Relaxed structures: amorphous SiO2/HfO2 with an oxide layer of 75% Pa and 25% Zr

Each slab has the added oxide between SiO2 below and HfO2 above. Learned potentials melted, quenched and relaxed it. DFT then relaxed only its middle, for up to 12 steps.

A slab (Hf24O115Pa6Si24Zr2), relaxed in r2SCAN:
171
Lattice="10.5 0 0 0 10.5 0 0 0 29" pbc="T T F"
O 4.976 3.59 5.107
O 7.311 4.863 5.158
O 5.118 6.359 5.167
O 6.064 8.851 5.219
O 5.819 0.955 5.308
O 8.28 0.032 5.439
O 8.697 2.614 5.413
O 0.345 1.408 5.485
O 3.318 1.573 5.585
Si 5.746 4.946 5.623
O 3.46 8.271 5.822
Si 6.719 10.214 5.844
Si 4.845 2.131 5.859
O 9.864 5.05 5.916
Si 5.002 7.804 5.896
Si 9.296 1.217 5.989
Si 8.514 4.124 5.97
Si 1.825 1.175 6.163
O 1.703 10.051 6.168
O 1.164 7.209 6.374
Si 2.095 8.552 6.649
Si 0.31 5.913 6.948
O 5.679 4.941 7.256
O 5.481 2.404 7.369
O 1.847 2.175 7.451
O 7.958 3.794 7.467
O 5.318 7.782 7.497
O 6.62 9.999 7.481
O 9.252 0.925 7.618
O 1.253 4.799 7.68
Si 6.4 3.652 7.94
O 9.771 6.56 7.973
O 2.117 8.838 8.247
Si 1.799 3.466 8.429
Si 5.643 9.071 8.43
O 8.858 8.914 8.647
O 4.357 10.012 8.748
Si 9.076 0.028 8.927
O 3.136 3.972 9.201
Si 9.437 7.522 9.24
Si 2.927 9.658 9.373
O 6.424 3.671 9.546
O 2.36 0.617 9.623
O 7.802 0.609 9.722
O 0.891 2.747 9.668
O 6.155 8.584 9.836
O 10.338 0.25 9.901
O 0.231 7.491 10.215
Si 1.056 1.242 10.348
O 8.263 7.245 10.362
Si 3.267 4.56 10.72
O 3.608 6.168 10.652
O 2.977 8.757 10.716
Si 7.145 8.215 11.025
Si 6.043 3.333 11.08
Si 7.542 0.878 11.293
O 6.154 1.74 11.343
O 4.569 3.882 11.412
Si 3.094 7.396 11.567
O 2.013 4.285 11.665
O 9.881 5.502 11.821
Si 0.118 6.937 11.756
O 7.328 9.754 11.829
O 1.351 0.96 11.92
O 8.62 1.805 12.031
O 6.928 4.21 12.156
O 6.404 7.432 12.188
O 1.678 6.957 12.252
O 4.478 0.04 12.687
O 9.921 8.059 12.721
O 4.019 7.745 12.871
Pa 9.067 3.872 13.014
O 3.067 2.455 13.463
Zr 5.714 9.168 13.476
Pa 2.711 0.514 13.598
O 0.159 2.74 13.634
Hf 1.945 4.117 13.66
O 3.471 5.46 13.774
Pa 5.749 5.632 13.795
Si 10.4 8.648 14.167
O 1.509 8.91 14.224
O 0.248 5.102 14.319
O 7.789 5.162 14.46
O 6.581 7.504 14.602
O 9.518 9.953 14.551
O 8.267 2.684 14.747
Hf 3.091 7.429 14.791
O 4.141 9.247 14.951
O 6.661 10.093 14.957
Zr 9.755 1.35 15.223
O 5.554 4.1 15.213
O 9.895 7.596 15.307
O 1.287 1.258 15.368
O 4.63 6.475 15.68
O 3.64 1.284 15.8
O 2.475 3.681 15.789
O 1.943 6.486 16.025
Hf 0.059 5.856 16.227
Pa 7.803 8.317 16.204
Si 2.338 2.118 16.339
Pa 7.621 3.989 16.439
Hf 5.125 10.471 16.484
Hf 4.1 4.704 16.715
O 9.862 3.962 16.774
O 8.535 6.14 17.02
O 9.405 1.47 17.086
O 6.174 1.663 17.137
O 6.227 8.905 17.258
O 5.981 4.872 17.619
O 8.957 9.183 17.613
O 1.511 2.208 17.742
O 3.762 9.849 17.721
O 3.998 3.001 17.943
O 3.564 5.884 18.313
O 0.421 6.132 18.259
O 7.987 3.249 18.437
Hf 10.106 2.777 18.6
Pa 6.153 2.298 19.149
O 7.187 6.838 19.138
Hf 9.046 6.248 19.271
Hf 5.413 6.177 19.353
O 7.138 0.495 19.479
Hf 2.808 2.372 19.5
Hf 1.982 6.043 19.542
Hf 3.083 9.463 19.506
Hf 8.789 9.931 19.465
O 1.837 7.997 19.624
O 2.013 0.625 19.743
O 1.665 4.011 19.657
O 9.849 1.063 19.798
O 4.576 1.129 19.931
O 9.656 4.421 19.903
O 5.1 4.3 20.043
O 4.603 7.904 19.985
O 9.608 8.01 19.984
O 8.559 2.648 21.587
O 3.308 2.652 21.588
O 3.31 6.145 21.583
O 8.557 6.15 21.583
O 3.307 9.662 21.58
O 8.556 9.661 21.579
O 5.833 2.647 21.777
O 0.583 2.651 21.786
O 0.58 6.148 21.78
O 5.831 6.143 21.784
O 5.83 9.647 21.78
O 0.581 9.652 21.776
Hf 4.714 0.898 22.069
Hf 9.964 0.9 22.071
Hf 4.715 4.394 22.074
Hf 9.966 4.397 22.075
Hf 4.72 7.896 22.07
Hf 9.968 7.9 22.067
Hf 2.051 2.649 23.174
Hf 7.298 2.645 23.169
Hf 2.053 6.148 23.166
Hf 7.303 6.144 23.168
Hf 7.303 9.649 23.166
Hf 2.051 9.652 23.164
O 3.341 0.9 23.542
O 8.59 0.897 23.544
O 3.342 4.399 23.546
O 8.59 4.399 23.543
O 3.344 7.901 23.536
O 8.595 7.901 23.536
O 0.899 0.897 23.598
O 6.147 0.898 23.595
O 0.902 4.402 23.601
O 6.15 4.393 23.599
O 0.905 7.9 23.589
O 6.156 7.895 23.595

A slab (Hf24O115Pa6Si24Zr2), relaxed in r2SCAN:
171
Lattice="10.5 0 0 0 10.5 0 0 0 31" pbc="T T F"
O 4.485 0.013 5.423
O 4.401 7.62 5.485
O 4.502 2.638 5.969
Si 3.951 9.093 6.022
O 2.312 8.982 6.063
O 3.802 5.15 6.165
Si 5.057 1.201 6.42
O 6.688 1.162 6.585
O 2.048 3.235 6.797
Si 3.596 3.694 6.813
Si 4.222 6.594 6.766
O 0.42 6.954 7.2
Si 1.615 8.083 7.272
O 10.227 4.294 7.422
O 8.996 0.065 7.472
O 5.656 6.439 7.509
O 4.698 9.013 7.485
O 8.428 6.353 7.698
O 2.917 7.122 7.681
Si 7.608 0.792 7.901
O 4.47 0.941 7.937
Si 0.862 3.185 7.897
Si 9.959 5.845 7.939
O 0.477 1.61 8.08
O 0.916 9.347 8.073
Si 10.395 0.1 8.334
O 4.059 3.789 8.361
Si 6.963 6.134 8.401
Si 5.059 10.08 8.633
O 6.933 4.547 8.691
O 8.03 2.126 8.772
O 6.671 10.283 8.8
O 1.39 3.783 9.324
O 10.36 6.074 9.535
Si 2.989 3.38 9.594
Si 7.366 3.338 9.662
O 6.615 7.012 9.68
O 10.176 0.007 9.941
O 2.856 1.799 10.019
O 4.605 9.708 10.136
O 8.606 8.501 10.217
O 6.072 2.819 10.481
O 8.409 3.95 10.753
O 3.691 4.091 10.842
Si 7.43 7.645 10.886
Si 0.479 6.408 11.002
Si 9.742 9.352 10.96
O 0.29 8.111 11.274
O 1.988 6.48 11.496
Si 2.836 1.301 11.58
Si 4.974 3.351 11.552
Si 4.989 9.12 11.626
O 6.553 8.715 11.662
O 2.514 10.236 11.711
O 7.907 6.418 11.815
O 4.121 7.783 11.915
Si 8.629 4.971 11.992
O 10.208 5.381 12.036
O 4.321 1.932 12.145
O 5.475 4.606 12.443
O 9.367 10.018 12.364
O 1.881 2.269 12.504
Zr 2.097 8.311 12.587
O 4.849 10.013 12.96
O 8.202 4.327 13.401
O 6.404 2.351 13.555
Pa 4.584 6.195 13.66
O 1.068 9.686 13.84
Si 10.027 10.27 13.844
Si 2.371 2.927 13.918
O 2.847 4.547 13.89
O 0.601 7.149 14.021
O 6.27 7.304 14.043
O 3.097 7.508 14.203
Zr 5.254 0.903 14.268
O 9.771 1.276 14.302
Si 7.142 3.534 14.343
O 3.357 1.913 14.71
O 1.06 3.204 14.816
Hf 0.967 5.386 14.82
O 5.984 4.575 14.94
O 9.352 9.221 14.9
O 6.88 10.374 15.1
Hf 7.501 8.352 15.212
O 7.831 2.888 15.642
O 9.877 4.702 15.83
Pa 0.965 8.438 15.986
O 0.904 0.241 16.217
Pa 9.876 2.403 16.164
O 4.681 6.314 16.211
O 8.66 7.086 16.174
O 4.849 0.754 16.332
O 1.568 6.481 16.304
Si 5.52 4.934 16.501
O 2.993 9.13 16.612
O 6.364 8.58 16.855
Pa 2.65 0.975 17.055
O 4.619 3.756 17.103
Pa 6.653 0.28 17.422
O 8.959 0.812 17.399
O 6.816 5.133 17.393
Hf 8.767 5.567 17.442
O 1.175 2.608 17.596
Hf 4.552 7.914 17.641
O 10.434 8.482 18.006
O 9.201 3.489 18.101
O 6.578 2.089 18.421
O 0.095 5.718 18.363
O 3.697 1.55 18.726
O 1.59 10.449 18.773
O 2.971 7.818 18.886
O 5.045 9.578 18.906
O 2.834 4.617 18.963
Hf 9.945 10.285 18.971
O 7.746 9.905 19.096
Hf 0.832 4.007 19.248
O 5.155 6.622 19.157
Pa 4.721 3.359 19.256
O 8.31 6.503 19.329
Hf 8.304 2.753 19.812
Hf 10.287 7.207 19.772
O 6.848 4.113 20.103
Hf 2.876 9.58 20.066
O 9.996 1.427 20.218
Hf 3.101 6.321 20.275
Hf 6.592 6.101 20.48
O 9.715 3.952 20.647
O 1.126 5.725 20.575
O 9.814 9.169 20.59
Hf 6.48 9.773 20.724
O 1.582 8.147 20.819
O 7.125 1.341 20.863
O 1.865 3.103 20.898
O 4.451 4.839 20.904
O 4.647 2.272 21.177
O 1.933 0.251 21.424
O 7.025 7.954 21.372
O 4.47 9.978 21.437
O 9.676 6.937 21.734
O 3.909 7.217 21.878
Hf 0.667 1.839 21.962
Hf 3.421 3.527 22.351
Hf 0.377 5.362 22.535
O 6.774 5.64 22.517
Hf 0.289 8.82 22.508
Hf 6.121 1.848 22.605
O 6.951 10.263 22.696
O 2.406 5.133 22.841
Hf 3.31 0.042 23.076
O 0 3.467 23.122
O 10.458 0.299 23.219
O 2.558 1.971 23.248
Hf 8.172 7.086 23.158
O 7.979 2.174 23.414
O 5.191 3.594 23.35
O 2.024 9.098 23.38
O 0.938 7.008 23.628
Hf 3.029 7.166 23.631
O 9.114 8.765 23.775
O 5.026 0.785 23.9
O 9.236 5.507 23.864
Hf 8.748 0.423 24.334
O 4.146 8.899 24.332
Hf 6.066 9.35 24.313
Hf 5.833 5.308 24.373
Hf 8.872 3.55 24.549
O 6.631 7.378 24.484
O 4.079 6.039 24.876
O 7.218 4.309 25.348
O 9.47 1.895 25.453
O 7.306 10.231 25.504

A slab (Hf24O115Pa6Si24Zr2), relaxed in r2SCAN:
171
Lattice="10.5 0 0 0 10.5 0 0 0 30" pbc="T T F"
O 0.985 2.749 5.409
O 1.237 5.369 5.536
O 4.037 5.784 5.607
O 2.121 0.061 5.783
O 10.129 0.573 5.784
O 2.299 7.861 5.761
O 9.185 4.072 5.992
Si 1.067 1.28 6.118
Si 0.334 4.105 6.106
O 6.572 4.59 6.095
Si 2.515 6.272 6.084
O 8.583 8.67 6.088
O 7.373 2.01 6.171
O 6.233 7.219 6.155
Si 5.492 5.781 6.421
Si 7.741 3.559 6.623
O 6.373 9.893 6.628
Si 1.964 9.177 6.658
Si 9.562 9.841 6.696
Si 7.108 8.425 6.787
Si 7.122 0.737 7.186
O 0.416 9.106 7.208
O 8.574 0.166 7.713
O 1.441 1.63 7.687
O 0.587 4.054 7.707
O 2.531 6.176 7.701
O 5.068 5.57 7.981
O 2.905 9.26 7.984
O 7.752 3.458 8.278
O 3.155 3.699 8.252
O 7.347 8.009 8.347
O 6.284 1.317 8.443
Si 1.657 3.068 8.423
Si 3.575 5.255 8.536
Si 6.874 2.576 9.343
Si 2.546 9.297 9.593
Si 7.452 7.596 9.901
O 1.226 8.385 9.947
O 1.409 2.822 9.989
O 2.249 0.305 10.069
O 5.872 3.621 10.1
O 3.936 5.491 10.086
O 6.73 6.149 10.175
O 9.044 7.637 10.296
O 3.911 8.821 10.342
O 7.763 1.812 10.452
Si 5.492 5.152 10.574
O 10.285 0.917 10.724
Si 1.346 1.411 10.818
O 6.6 8.678 10.761
Si 0.036 7.884 10.954
Si 5.13 9.1 11.38
Si 8.939 1.401 11.455
O 0.551 6.467 11.567
O 5.264 0.168 11.825
O 10.403 8.988 12.137
O 5.249 5.343 12.156
O 1.86 1.649 12.308
O 9.26 2.749 12.269
O 8.438 0.234 12.517
O 4.962 8.211 12.714
O 0.73 4.207 13.004
Si 1.057 5.816 12.956
O 2.679 5.925 13.094
Si 4.131 5.163 13.325
Si 9.356 9.525 13.262
O 6.754 2.985 13.412
O 3.898 3.564 13.456
Si 10.019 3.276 13.565
Pa 5.832 1.036 13.678
O 7.384 5.722 13.734
O 8.481 8.202 13.694
Zr 6.466 7.56 13.878
Zr 2.353 2.431 14.086
O 0.223 6.451 14.184
Si 7.346 4.213 14.277
O 3.777 0.911 14.409
O 0.254 2.146 14.422
O 6.557 9.726 14.465
O 8.952 3.935 14.584
O 4.767 5.921 14.626
O 10.062 10.098 14.575
O 2.128 4.232 15.343
O 5.859 1.239 15.793
O 6.733 4.066 15.791
Pa 9.421 7.156 15.793
O 6.809 7.429 15.814
Hf 10.469 0.925 16.148
O 2.038 1.585 16.066
O 8.443 1.324 16.384
Pa 2.712 5.802 16.351
O 0.952 7.206 16.513
Hf 7.163 10.139 16.626
Pa 3.836 0.67 16.716
O 8.793 8.872 16.656
Hf 6.022 5.847 16.803
O 8.305 5.588 16.887
O 4.224 7.099 16.851
O 10.378 3.479 16.959
O 4.431 4.481 16.971
O 5.152 9.546 17.026
O 0.802 9.885 16.991
Pa 8.401 3.479 17.357
O 5.267 1.752 18.259
O 3.004 9.951 18.303
O 10.192 1.517 18.377
O 2.383 4.657 18.397
O 9.951 6.821 18.471
O 6.073 7.081 18.515
O 2.687 2.106 18.625
O 6.433 4.444 18.634
Pa 0.693 8.571 18.613
O 7.089 10.367 18.572
Hf 4.308 3.48 18.72
Hf 4.435 8.369 18.706
O 2.655 7.345 18.764
Hf 0.852 3.234 18.915
O 9.313 4.064 19.238
O 9.429 9.37 19.432
Hf 6.131 0.843 19.994
Hf 2.841 0.64 20.116
Hf 9.78 0.63 20.143
Hf 6.121 5.914 20.134
O 4.651 9.93 20.121
O 4.335 4.748 20.248
Hf 2.581 5.884 20.184
Hf 9.762 5.855 20.165
O 1.197 10.01 20.227
O 0.978 4.641 20.419
O 7.97 1.641 20.567
O 0.969 1.981 20.603
O 4.461 2.032 20.634
O 7.942 6.651 20.623
O 0.893 7.172 20.639
O 4.51 7.228 20.572
O 2.711 0.715 22.275
O 6.22 0.719 22.273
O 9.721 0.718 22.269
O 2.708 5.967 22.277
O 6.218 5.972 22.273
O 9.715 5.971 22.28
O 2.713 3.239 22.475
O 6.216 3.243 22.465
O 9.714 3.246 22.467
O 2.723 8.492 22.472
O 6.223 8.495 22.464
O 9.726 8.493 22.472
Hf 0.962 2.125 22.758
Hf 4.466 2.128 22.761
Hf 7.968 2.127 22.754
Hf 0.972 7.376 22.765
Hf 4.472 7.378 22.759
Hf 7.972 7.378 22.76
Hf 2.714 4.71 23.86
Hf 6.217 4.712 23.855
Hf 9.715 4.711 23.86
Hf 2.724 9.961 23.861
Hf 6.225 9.96 23.855
Hf 9.725 9.964 23.856
O 0.967 0.75 24.23
O 4.469 0.752 24.229
O 7.976 0.752 24.224
O 0.966 6 24.237
O 4.465 6.002 24.227
O 7.963 6.004 24.232
O 0.96 3.559 24.287
O 4.468 3.563 24.285
O 7.964 3.562 24.283
O 0.977 8.808 24.293
O 4.479 8.811 24.287
O 7.972 8.811 24.285

A slab (Hf24O115Pa6Si24Zr2), relaxed in r2SCAN:
171
Lattice="10.5 0 0 0 10.5 0 0 0 30" pbc="T T F"
O 5.09 1.649 5.49
O 2.459 2.173 5.505
O 3.092 10.142 5.472
O 7.808 2.2 5.755
O 2.63 7.328 5.779
Si 3.602 1.123 5.975
O 6.095 4.151 6.016
O 10.441 2.784 6.07
O 9.418 0.23 6.233
Si 6.279 2.517 6.206
O 2.141 4.635 6.163
O 0.182 6.115 6.225
Si 3.26 8.761 6.322
Si 1.507 3.139 6.402
Si 9.194 1.832 6.531
O 4.846 8.746 6.546
Si 1.749 6.162 6.555
O 8.343 5.433 6.662
O 9.32 8.074 6.789
Si 6.777 5.261 7.007
O 6.265 6.781 6.962
O 7.219 9.412 7.085
Si 9.443 6.507 7.161
Si 8.832 9.543 7.186
Si 6.088 8.315 7.452
O 3.617 1.126 7.606
O 6.202 2.205 7.805
O 2.619 8.9 7.8
O 1.699 2.822 7.997
O 8.988 1.961 8.156
O 1.749 6.509 8.163
O 6.53 4.688 8.506
Si 3.077 2.262 8.633
O 4.138 3.494 8.733
O 9.324 9.931 8.684
O 9.465 6.393 8.793
Si 5.746 3.326 8.883
Si 2.61 7.685 8.875
O 5.972 8.357 9.085
O 3.969 6.852 9.188
Si 9.056 0.888 9.372
O 10.181 4.043 9.819
Si 9.769 5.578 10.141
O 7.67 0.775 10.196
O 3.043 1.708 10.16
Si 5.12 7.429 10.162
O 1.924 8.222 10.232
O 10.189 1.45 10.398
O 6.043 3.328 10.494
O 5.585 6.02 10.869
Si 10.455 2.942 10.988
O 0.474 6.193 11.041
O 8.46 5.6 11.121
O 4.551 8.454 11.244
Si 5.308 4.501 11.38
Si 1.13 7.605 11.518
Si 2.941 2.574 11.567
O 1.426 3.089 11.599
O 3.8 3.966 11.586
Si 7.293 0.251 11.686
O 10.396 8.636 11.782
O 7.828 9.211 11.906
O 5.736 0.422 11.967
O 9.492 3.402 12.213
Zr 4.131 9.916 12.508
Si 9.098 8.65 12.732
O 8.116 1.099 12.786
O 3.297 1.568 12.784
O 2.059 7.403 12.813
O 5.999 4.507 12.877
Pa 8.386 4.901 13.107
O 8.833 7.16 13.367
O 0.332 1.449 13.699
O 2.349 9.874 13.676
O 4.638 8.868 14.084
O 9.422 9.4 14.157
O 4.171 5.989 14.284
Si 5.333 4.908 14.41
O 8.235 3.298 14.584
Pa 8.982 1.195 14.652
Pa 2.042 1.134 14.845
Pa 2.953 7.809 14.807
O 6.756 5.443 15.029
O 9.544 5.374 14.961
O 4.962 3.522 15.127
Hf 9.393 7.537 15.446
O 7.196 0.299 15.499
O 1.764 3.336 15.455
O 0.949 7.036 15.504
O 7.419 7.946 15.774
O 0.222 0.889 16.112
O 2.49 9.427 16.218
O 3.753 1.152 16.258
Hf 8.077 4.572 16.35
Pa 1.019 4.916 16.472
Hf 5.291 2.444 16.775
O 3.178 6.329 16.851
O 9.429 9.008 16.889
O 7.275 2.749 16.959
O 9.748 3.6 17.071
Pa 7.131 9.423 17.077
O 9.168 6.246 17.2
O 4.816 8.373 17.366
Zr 3.602 10.106 17.809
Hf 10.289 10.497 17.912
O 8.359 0.604 18.03
O 5.502 0.755 18.1
O 4.84 3.745 18.115
Si 3.879 7.147 18.062
O 1.533 4.652 18.389
O 7.342 4.724 18.433
O 1.96 0.56 18.464
Hf 8.594 2.729 18.68
O 2.695 8.11 18.735
O 7.388 7.985 18.772
Hf 8.551 6.225 19.201
O 10.202 1.684 19.284
O 4.814 6.473 19.258
O 0.052 9.512 19.607
Hf 5.678 4.238 19.8
O 9.462 4.312 19.784
O 10.348 6.684 19.905
O 4.732 9.656 19.855
O 7.178 2.601 20.16
Hf 5.759 0.934 20.271
Hf 1.257 1.036 20.31
Hf 0.877 4.718 20.274
Hf 1.318 8.08 20.253
Hf 6.045 8.14 20.307
O 4.721 2.619 20.474
O 1.833 2.892 20.747
O 7.169 6.307 20.743
O 2.151 6.236 20.818
O 7.1 9.835 20.803
O 2.213 9.828 20.886
O 6.077 1.049 22.42
O 0.827 1.054 22.408
O 0.823 4.549 22.409
O 6.072 4.543 22.422
O 6.074 8.039 22.421
O 0.825 8.051 22.41
O 3.357 1.048 22.604
O 8.605 1.046 22.613
O 8.599 4.544 22.622
O 3.352 4.553 22.606
O 8.603 8.046 22.617
O 3.354 8.051 22.606
Hf 2.239 2.8 22.887
Hf 7.488 2.794 22.908
Hf 2.238 6.301 22.89
Hf 7.488 6.295 22.908
Hf 2.239 9.8 22.89
Hf 7.491 9.796 22.904
Hf 4.823 1.047 24.001
Hf 10.08 1.047 23.999
Hf 4.821 4.548 24.002
Hf 10.08 4.545 24
Hf 4.821 8.047 24.002
Hf 10.078 8.047 24
O 0.875 2.8 24.366
O 3.676 2.799 24.417
O 6.118 2.794 24.381
O 8.933 2.794 24.433
O 0.874 6.298 24.366
O 3.676 6.301 24.421
O 6.119 6.292 24.381
O 8.934 6.298 24.43
O 0.873 9.802 24.365
O 3.675 9.799 24.424
O 6.117 9.796 24.371
O 8.932 9.798 24.43

A slab (Hf24O115Pa6Si24Zr2), relaxed in r2SCAN:
171
Lattice="10.5 0 0 0 10.5 0 0 0 29" pbc="T T F"
O 4.387 8.602 5.281
O 2.157 7.042 5.421
O 7.006 9.18 5.446
O 1.742 9.541 5.499
O 4.971 0.527 5.691
O 9.665 8.575 5.709
Si 2.89 8.423 5.856
Si 5.517 9.542 5.998
O 5.868 2.868 6.136
O 10.315 5.756 6.101
O 10.125 0.453 6.229
O 2.182 4.626 6.161
O 7.888 6.806 6.205
O 8.047 4.34 6.305
Si 8.16 8.385 6.28
Si 0.329 9.527 6.319
O 3.144 2.26 6.444
Si 1.388 6 6.398
Si 4.702 1.822 6.602
O 0.4 2.81 6.619
Si 8.85 5.644 6.769
Si 1.938 3.24 6.924
Si 7.188 3.207 7.027
Si 9.874 1.693 7.2
O 8.286 2.009 7.183
O 3.113 8.473 7.473
O 5.635 9.435 7.611
O 1.496 6.551 7.93
O 8.072 8.752 7.874
O 0.643 9.047 7.856
O 4.987 1.571 8.195
O 8.966 5.626 8.393
Si 1.843 8.073 8.398
O 1.97 3.516 8.508
O 6.578 3.609 8.497
O 10.328 1.296 8.685
Si 6.776 9.222 8.738
Si 5.498 2.614 9.313
O 6.079 8.1 9.673
O 4.156 3.337 9.838
Si 8.967 6.274 9.891
O 2.036 8.348 9.933
O 7.68 10.067 9.873
Si 2.556 3.28 10.021
O 9.222 7.888 10.007
Si 0.285 1.321 10.186
O 1.819 1.833 10.428
O 6.019 1.635 10.503
Si 8.948 9.356 10.64
O 7.652 5.787 10.684
O 10.325 10.329 10.711
O 10.198 5.682 10.81
O 9.811 2.374 10.904
Si 5.442 7.782 11.12
O 2.307 4.327 11.253
O 5.02 6.23 11.29
Si 2.618 8.393 11.441
O 4.187 8.76 11.368
O 5.755 3.537 12.038
O 2.34 6.921 12.009
Si 6.167 1.977 12.095
O 6.518 7.926 12.34
O 8.805 9.227 12.256
O 1.901 9.525 12.322
Si 9.144 2.485 12.354
Si 9.865 5.429 12.372
O 7.736 1.732 12.454
O 8.953 4.075 12.531
Si 2.356 5.394 12.502
Pa 6.574 5.373 12.509
O 5.296 1.171 13.185
O 0.792 5.238 13.162
O 8.868 6.437 13.155
O 10.171 1.86 13.446
Pa 0.159 9.997 13.437
O 3.444 5.273 13.691
O 0.245 8.018 13.997
O 6.983 3.905 14.22
Pa 7.705 8.348 14.175
O 6.574 6.373 14.496
Si 5.192 0.45 14.658
O 6.317 9.781 14.717
O 8.977 9.923 14.693
O 3.79 10.136 14.769
O 1.033 0.13 15.285
O 9.452 4.614 15.484
Pa 0.163 6.435 15.475
Pa 10.347 2.502 15.73
O 1.709 5.184 15.793
Hf 3.689 5.665 15.753
O 5.246 1.467 15.925
Pa 7.194 4.749 15.965
O 8.687 7.299 16.048
O 5.08 4.375 16.234
O 4.706 7.3 16.181
Zr 2.573 9.741 16.207
O 8.458 2.361 16.279
O 1.679 2.519 16.277
O 1.737 7.822 16.293
O 2.957 0.62 17.674
Zr 5.206 2.121 17.817
O 6.936 6.093 17.79
O 10.436 6.213 17.845
O 10.338 1.023 17.917
O 3.277 6.034 17.9
O 6.965 0.949 18.046
O 6.897 3.492 17.995
O 10.354 3.459 18.022
O 6.854 8.638 18.049
Hf 5.133 7.446 18.136
O 3.365 8.679 18.068
O 10.38 8.693 18.129
O 3.434 3.205 18.215
Hf 8.636 7.494 18.253
Hf 8.576 2.113 18.439
Hf 1.643 2.18 18.382
Hf 1.635 7.394 18.408
O 4.974 0.775 19.415
Hf 3.437 4.743 19.544
Hf 10.374 4.851 19.526
Hf 6.818 10.065 19.524
Hf 6.822 4.839 19.575
O 5.133 6.028 19.629
Hf 3.353 10.087 19.564
Hf 10.359 10.112 19.553
O 8.638 6.003 19.662
O 1.613 0.741 19.832
O 1.61 5.947 19.811
O 8.641 0.701 19.875
O 1.586 3.472 19.995
O 5.197 3.532 20.017
O 8.599 3.478 19.999
O 1.637 8.701 20.007
O 8.582 8.713 19.966
O 5.097 8.765 19.972
O 3.365 4.632 21.67
O 6.867 4.629 21.669
O 10.365 4.631 21.668
O 3.372 9.877 21.665
O 6.866 9.881 21.667
O 10.373 9.883 21.664
O 3.368 2.104 21.856
O 6.863 2.103 21.86
O 10.366 2.106 21.862
O 3.366 7.353 21.866
O 6.87 7.351 21.857
O 10.362 7.355 21.863
Hf 1.617 3.221 22.148
Hf 1.615 8.469 22.148
Hf 5.119 8.469 22.149
Hf 8.615 8.471 22.148
Hf 5.115 3.223 22.151
Hf 8.614 3.221 22.151
Hf 3.369 0.633 23.247
Hf 10.367 0.634 23.249
Hf 6.865 0.636 23.251
Hf 3.363 5.883 23.256
Hf 6.866 5.885 23.253
Hf 10.361 5.883 23.254
O 1.613 4.588 23.624
O 5.113 4.591 23.625
O 8.614 4.591 23.624
O 1.62 9.838 23.619
O 5.12 9.84 23.622
O 8.62 9.844 23.616
O 1.62 1.779 23.672
O 5.114 1.784 23.678
O 8.614 1.784 23.678
O 1.61 7.03 23.678
O 5.119 7.032 23.676
O 8.612 7.035 23.683
